Relaxed crystal structures

NpOs2Si2 (I4/mmm), relaxed in r2SCAN:
{"group": "I4/mmm", "cell": {"a": 4.184, "c": 9.657}, "sites": [["Np", "2a", 0, 0, 0], ["Os", "4d", 0, 0.5, 0.25], ["Si", "4e", 0, 0, 0.37]]}

PaRu2Si2 (I4/mmm), relaxed in r2SCAN:
{"group": "I4/mmm", "cell": {"a": 4.15, "c": 9.53}, "sites": [["Pa", "2a", 0, 0, 0], ["Ru", "4d", 0, 0.5, 0.25], ["Si", "4e", 0, 0, 0.3718]]}

CmRu2Si2 (I4/mmm), relaxed in r2SCAN:
{"group": "I4/mmm", "cell": {"a": 4.179, "c": 9.675}, "sites": [["Cm", "2a", 0, 0, 0], ["Ru", "4d", 0, 0.5, 0.25], ["Si", "4e", 0, 0, 0.366]]}

ThRu2Si2 (P4/nmm), relaxed in r2SCAN:
{"group": "P4/nmm", "origin": 2, "cell": {"a": 4.234, "c": 9.617}, "sites": [["Th", "2c", 0.25, 0.25, 0.2477], ["Ru", "2a", 0.75, 0.25, 0], ["Si", "2c", 0.25, 0.25, 0.88], ["Si", "2b", 0.75, 0.25, 0.5], ["Ru", "2c", 0.25, 0.25, 0.6271]]}
